Crystal record: BaPtInSn2 (Imm2)

The starting structure is a guess, made by putting other elements into another crystal's structure, and relaxing or resizing it with learned potentials.

Method
The geometry is from r2SCAN (our DFT code, 500 eV cutoff) under symmetry constraints. Values from PBEsol (our DFT code) follow a separate relaxation.

Computing times, on virtual CPUs of a shared Intel Xeon server
Method | k-points | One run
r2SCAN (our DFT code) | 8×8×8 | 2.4 min on 1 CPU
PBEsol (our DFT code) | 8×8×8 | 2 min on 1 CPU
r2SCAN+SOC (our DFT code) | 8×8×8 | 3.1 min on 4 CPUs
HSE06 (our DFT code) | 7×7×7 | 3.7 min on 6 CPUs
One run is the wall time to compute the 5-atom cell from scratch, at fixed geometry with those k-points, plus any analysis of its bands, orbitals and charges, which differs between methods.

The plasma energy is the unscreened one, from the bands' slopes on the Fermi surface, which was sampled on a fine grid of its own, and not on the k-mesh. It is not the plasmon's energy, which is shifted by transitions between bands. Among metals that have been measured, Drude fits to optical data mostly come within 10% of such values for simple and noble metals. They are up to about 40% lower for transition metals and their compounds, and lower still for strongly correlated ones. The mean over directions is a root mean square. Spin-orbit coupling can matter with Pt: in tests on metals with 5d elements, it lowered the plasma energy by 5% typically and 17% at most. The resistivity is only the part that phonons cause in a perfect, ordered crystal, by the Boltzmann equation with harmonic phonons and no thermal expansion. In tests, half of 74 compounds measured 1.1 to 2 times r2SCAN's value, or 1.2 to 2.1 times PBEsol's, in part from their defects. A quarter measured more, carbides often several times as much, and a few about a third less than was computed. Spin-orbit coupling is left out, and can matter with Pt: in tests with Ta, W, Re, Ir and Pt, leaving it out put the resistivity 4 to 36% low. The mean over directions is the inverse of the mean conductivity, and is near a polycrystal's value.

Structure
data_BaPtInSn2
_symmetry_space_group_name_H-M 'Imm2'
_symmetry_Int_Tables_number 44
_cell_length_a 4.814
_cell_length_b 4.955
_cell_length_c 11.363
_cell_angle_alpha 90
_cell_angle_beta 90
_cell_angle_gamma 90
loop_
_atom_site_label
_atom_site_fract_x
_atom_site_fract_y
_atom_site_fract_z
In1 0.5 0 0.2437
Sn1 0 0 0.413
Sn2 0 0.5 0.2477
Ba1 0 0 0.9969
Pt1 0 0 0.6449

Properties
Method | Formation energy (eV/atom) | Volume per atom (Å³) | Resistivity from phonons at 300 K (mean over directions), in μΩ cm | Drude plasma energy (mean over directions), in eV
r2SCAN | −0.735 | 27.10 | 33.1 | 4.03
PBEsol | −0.695 | 26.36 | 30.0 | 4.00

It has no band gap in r2SCAN. It has none in HSE06 either. GAM in the program VASP disagrees on the formation energy, giving −0.394 eV/atom.

Stability
At 0 K, r2SCAN finds no imaginary vibration in a supercell of 135 atoms.